Relaxed surfaces of BeZnP4 (P41)

Miller indices refer to the conventional cell with roughly a = 4.9 Å, c = 17.9 Å. A slab's termination, or an adsorbate's site, needn't be the most stable one. Unless it was free, the lattice is the bulk crystal's, which may come from another functional.

A (001) slab (4 Be, 16 P and 4 Zn atoms), relaxed in r2SCAN with the first 12 atoms held:
24
Lattice="4.9327 0 0 0 4.9327 0 0 0 29.8564" pbc="T T F"
Be 0.836 0.687 11.407
P 4.191 4.036 11.48
P 2.55 4.901 12.622
P 0.077 2.323 12.652
P 3.45 1.508 13.93
Zn 1.771 3.181 14.011
Be 4.246 0.836 15.845
P 0.897 4.191 15.917
P 2.61 0.077 17.09
P 0.031 2.55 17.059
Zn 1.751 1.771 18.449
P 3.425 3.45 18.367
P 3.939 0.823 6.88
Be 0.462 4.255 7.411
P 4.85 2.331 8.165
P 2.341 4.896 8.224
P 1.49 1.497 9.495
Zn 3.164 3.178 9.572
Be 4.093 4.243 20.283
P 0.745 0.896 20.354
P 4.905 2.635 21.54
P 2.358 4.924 21.508
Zn 2.964 1.966 22.549
P 1.34 3.568 22.944

A (110) slab (12 Be, 48 P and 12 Zn atoms), relaxed in r2SCAN:
72
Lattice="6.9759 0 0 0 17.75 0 0 0 25.5742" pbc="T T F"
P 0.174 1.035 7.261
P 1.929 2.278 7.429
P 1.865 15.323 7.61
P 3.556 16.635 7.578
P 5.439 2.055 7.681
P 5.163 15.472 7.965
Be 3.599 1.01 8.092
Zn 0.11 16.674 8.262
P 4.653 5.708 9.037
P 5.532 12.042 9.108
P 1.396 3.517 9.155
Zn 5.953 3.804 9.156
Be 4.632 13.975 9.436
P 2.351 14.183 9.397
Be 2.739 5.12 9.557
Zn 0.709 12.569 9.586
P 3.587 1.034 10.359
P 0.068 16.711 10.646
Zn 6.936 7.915 10.843
P 1.812 2.187 10.887
P 5.386 2.247 10.942
P 1.816 6.58 10.888
P 5.15 6.539 10.984
Be 3.428 9.824 10.974
P 5.126 11.073 11.028
P 5.302 15.405 11.079
P 1.669 11.029 11.164
P 1.732 15.421 11.174
Be 0.099 0.971 11.547
P 3.472 7.824 11.54
Zn 3.534 16.827 11.652
P 6.874 9.952 11.811
Zn 2.457 3.518 12.721
P 4.835 3.468 12.677
P 1.121 5.428 12.689
Be 5.864 5.362 12.678
P 2.141 12.343 12.897
Zn 4.519 12.393 12.854
Be 1.112 14.237 12.897
P 5.855 14.303 12.885
P 0.102 1.077 13.764
Zn 3.442 7.952 13.922
Be 6.876 9.846 14.028
P 3.504 16.699 14.035
P 5.307 2.154 14.411
P 5.244 6.546 14.4
P 1.85 2.198 14.546
P 1.674 6.53 14.496
Be 3.548 0.949 14.6
P 1.59 11.122 14.632
P 1.825 15.414 14.59
P 5.164 11.062 14.688
P 5.16 15.455 14.686
Zn 0.04 16.79 14.731
P 6.908 7.836 14.929
P 3.389 9.909 15.215
Zn 6.267 3.694 15.988
Be 4.237 13.995 16.017
Be 2.344 5.1 16.138
P 4.625 5.308 16.177
P 5.58 12.392 16.419
Zn 1.023 12.679 16.418
P 1.444 3.167 16.467
P 2.323 14.583 16.538
Zn 6.866 7.799 17.312
Be 3.377 9.885 17.482
P 1.812 6.597 17.61
P 1.537 10.93 17.893
P 5.11 6.448 17.965
P 3.42 7.76 17.997
P 5.047 11.153 18.146
P 6.802 9.91 18.313

A (112) slab (16 Be, 64 P and 16 Zn atoms), relaxed in r2SCAN with the first 48 atoms held:
96
Lattice="6.9759 0 0 0 19.0716 0 0 0 25.6655" pbc="T T F"
Zn 3.474 4.487 10.216
P 1.707 2.95 10.328
P 5.279 3.006 10.269
P 5.268 12.427 10.479
P 0.018 13.809 10.536
P 1.697 12.428 10.559
P 2.115 8.899 10.898
Zn 4.485 8.976 10.925
P 1.373 18.448 10.865
Zn 5.979 18.523 10.898
Be 6.871 6.164 10.961
P 3.598 15.737 11.064
P 6.958 4.002 11.227
Be 2.411 1.191 11.484
P 4.647 1.26 11.506
Zn 3.502 13.476 11.607
Be 1.077 10.65 11.68
P 5.817 10.715 11.71
P 1.588 7.096 11.993
P 1.825 16.6 11.992
P 5.151 7.037 12.06
P 5.388 16.597 12.081
P 3.378 5.773 12.153
Be 0.105 15.212 12.203
P 1.791 1.73 13.516
Zn 6.962 3.211 13.462
P 5.195 1.674 13.574
P 1.781 11.151 13.725
P 5.185 11.152 13.805
P 3.505 12.533 13.782
P 5.603 7.623 14.144
Zn 2.491 17.247 14.144
P 4.861 17.172 14.111
Be 3.383 4.888 14.207
Zn 0.997 7.701 14.171
P 0.11 14.461 14.31
P 3.47 2.726 14.473
Be 5.899 18.987 14.73
P 1.159 19.055 14.753
Be 4.565 9.374 14.926
Zn 0.014 12.2 14.853
P 2.329 9.439 14.957
P 5.076 5.82 15.24
P 5.313 15.324 15.238
P 1.663 5.761 15.307
P 1.9 15.321 15.328
P 6.866 4.497 15.399
Be 3.593 13.936 15.449
P 5.103 4.163 6.861
P 1.82 4.255 6.919
P 1.803 13.741 7.302
Zn 6.873 5.436 7.397
P 5.52 10.109 7.427
P 5.188 13.665 7.58
P 3.567 14.873 7.67
P 0.13 17.042 7.747
P 4.861 0.78 7.819
P 3.505 5.162 7.959
Zn 0.734 10.365 7.982
Zn 2.609 0.858 8.078
P 1.145 2.607 8.232
Be 5.909 2.586 8.162
Be 3.412 7.224 8.227
Be 4.571 11.774 8.43
Zn 0.043 14.838 8.407
P 2.319 11.97 8.455
P 5.341 17.941 8.647
P 5.119 8.409 8.706
P 1.658 8.322 8.795
P 1.855 17.873 8.819
Be 3.619 16.627 8.945
P 6.863 7.083 8.965
Zn 3.52 1.833 16.658
P 1.683 0.399 16.823
P 5.349 0.414 16.783
P 5.318 9.802 16.954
P 0.027 11.199 16.986
P 1.686 9.813 17.064
Be 6.868 3.446 17.445
P 2.108 6.288 17.42
P 1.368 15.84 17.391
Be 2.565 17.605 17.423
Zn 4.495 6.474 17.476
Zn 5.967 15.882 17.52
Zn 3.525 11.069 17.607
P 3.619 13.318 17.558
Be 0.814 7.943 17.699
P 4.614 17.717 17.75
P 0.019 1.317 17.892
P 5.002 4.323 18.194
Be 0.093 12.919 18.178
P 5.813 8.185 18.29
P 1.526 4.502 18.546
P 3.287 3.257 18.558
P 1.853 14.078 18.618
P 5.36 13.971 18.681

A (112) slab (16 Be, 64 P and 16 Zn atoms), relaxed in r2SCAN with the first 48 atoms held:
96
Lattice="6.9759 0 0 0 19.0716 0 0 0 25.6655" pbc="T T F"
Zn 3.474 4.487 10.216
P 1.707 2.95 10.328
P 5.279 3.006 10.269
P 5.268 12.427 10.479
P 0.018 13.809 10.536
P 1.697 12.428 10.559
P 2.115 8.899 10.898
Zn 4.485 8.976 10.925
P 1.373 18.448 10.865
Zn 5.979 18.523 10.898
Be 6.871 6.164 10.961
P 3.598 15.737 11.064
P 6.958 4.002 11.227
Be 2.411 1.191 11.484
P 4.647 1.26 11.506
Zn 3.502 13.476 11.607
Be 1.077 10.65 11.68
P 5.817 10.715 11.71
P 1.588 7.096 11.993
P 1.825 16.6 11.992
P 5.151 7.037 12.06
P 5.388 16.597 12.081
P 3.378 5.773 12.153
Be 0.105 15.212 12.203
P 1.791 1.73 13.516
Zn 6.962 3.211 13.462
P 5.195 1.674 13.574
P 1.781 11.151 13.725
P 5.185 11.152 13.805
P 3.505 12.533 13.782
P 5.603 7.623 14.144
Zn 2.491 17.247 14.144
P 4.861 17.172 14.111
Be 3.383 4.888 14.207
Zn 0.997 7.701 14.171
P 0.11 14.461 14.31
P 3.47 2.726 14.473
Be 5.899 18.987 14.73
P 1.159 19.055 14.753
Be 4.565 9.374 14.926
Zn 0.014 12.2 14.853
P 2.329 9.439 14.957
P 5.076 5.82 15.24
P 5.313 15.324 15.238
P 1.663 5.761 15.307
P 1.9 15.321 15.328
P 6.866 4.497 15.399
Be 3.593 13.936 15.449
P 5.101 4.157 6.871
P 1.815 4.262 6.919
P 1.805 13.745 7.308
Zn 6.871 5.43 7.397
P 5.52 10.112 7.438
P 5.194 13.663 7.566
P 3.572 14.87 7.679
P 0.132 17.043 7.745
P 4.863 0.772 7.794
P 3.504 5.161 7.957
Zn 0.738 10.363 7.984
Zn 2.613 0.859 8.07
P 1.148 2.61 8.231
Be 5.907 2.582 8.17
Be 3.413 7.22 8.227
Be 4.567 11.782 8.429
Zn 0.042 14.841 8.41
P 2.318 11.97 8.454
P 5.343 17.942 8.648
P 5.12 8.408 8.706
P 1.658 8.319 8.795
P 1.857 17.875 8.818
Be 3.621 16.63 8.945
P 6.861 7.08 8.966
Zn 3.524 1.821 16.655
P 1.679 0.4 16.824
P 5.343 0.381 16.784
P 5.315 9.807 16.953
P 0.021 11.206 16.988
P 1.683 9.822 17.066
Be 6.862 3.442 17.443
P 2.105 6.287 17.422
P 1.364 15.843 17.39
Zn 4.49 6.471 17.477
Zn 5.956 15.895 17.519
Be 2.561 17.613 17.455
Zn 3.524 11.079 17.605
P 3.621 13.332 17.57
Be 0.817 7.949 17.697
P 4.601 17.735 17.847
P 0.008 1.309 17.887
P 5.001 4.323 18.194
Be 0.071 12.944 18.169
P 5.814 8.184 18.275
P 1.525 4.494 18.538
P 3.288 3.252 18.557
P 1.836 14.079 18.613
P 5.339 13.984 18.724

A (111) slab (12 Be, 48 P and 12 Zn atoms), relaxed in r2SCAN with the first 30 atoms held:
72
Lattice="6.9759 0 0 3.4879 18.0894 0 0 0 24.3265" pbc="T T F"
P 8.639 9.78 10.193
P 4.861 2.029 10.392
Zn 2.491 2.109 10.412
P 6.866 8.553 10.512
Be 5.899 3.925 10.676
P 1.159 3.997 10.685
P 6.993 15.496 10.901
P 5.268 14.126 11.093
P 3.598 17.488 11.074
P 8.673 14.141 11.172
P 5.313 0.413 11.833
P 1.9 0.427 11.921
Zn 3.502 15.361 12.014
P 2.115 10.731 12.138
Zn 4.485 10.812 12.151
Zn 3.474 6.268 12.259
Be 7.081 17.175 12.289
P 1.707 4.776 12.645
P 5.279 4.82 12.578
Be 8.053 12.593 12.593
P 5.817 12.663 12.612
Be 6.871 8.052 12.691
P 6.958 5.972 13.341
P 8.564 9.154 13.54
P 5.151 9.107 13.616
P 1.373 1.356 13.815
Zn 5.979 1.436 13.834
P 3.378 7.881 13.934
Be 2.411 3.253 14.098
P 4.647 3.324 14.108
P 1.314 2.614 6.77
P 4.531 4.636 7.192
Zn 6.085 2.961 7.263
P 3.613 0.119 7.546
Be 2.531 4.097 7.568
P 8.813 14.848 7.733
P 3.597 16.03 7.9
P 5.217 14.823 7.996
P 1.857 1.178 8.334
P 5.342 1.055 8.498
P 5.53 11.277 8.46
Zn 7.05 16.125 8.603
Be 3.651 17.98 8.837
Zn 7.703 11.663 9.008
P 1.801 5.43 9.094
P 5.123 5.342 9.152
Zn 6.917 6.729 9.192
Be 4.614 13.104 9.186
P 9.313 13.306 9.184
Be 3.429 8.653 9.763
P 3.463 6.568 9.901
P 5.128 9.869 10.077
P 3.489 14.79 14.284
P 8.785 13.407 14.492
P 7.082 16.998 14.504
P 5.161 13.451 14.612
Zn 7.007 14.784 14.916
Be 3.518 16.726 15.102
P 5.27 17.913 15.341
P 8.811 17.902 15.446
P 5.562 10.077 15.572
Zn 7.95 10.278 15.594
Be 4.259 11.743 15.556
Zn 6.949 5.61 15.672
P 1.788 4.225 15.913
P 5.151 4.175 16.046
P 9.271 12.089 16.134
Be 3.334 7.495 16.233
P 3.42 5.356 16.333
P 8.364 8.296 16.717
P 4.967 8.647 17.109
P 6.668 7.312 17.326
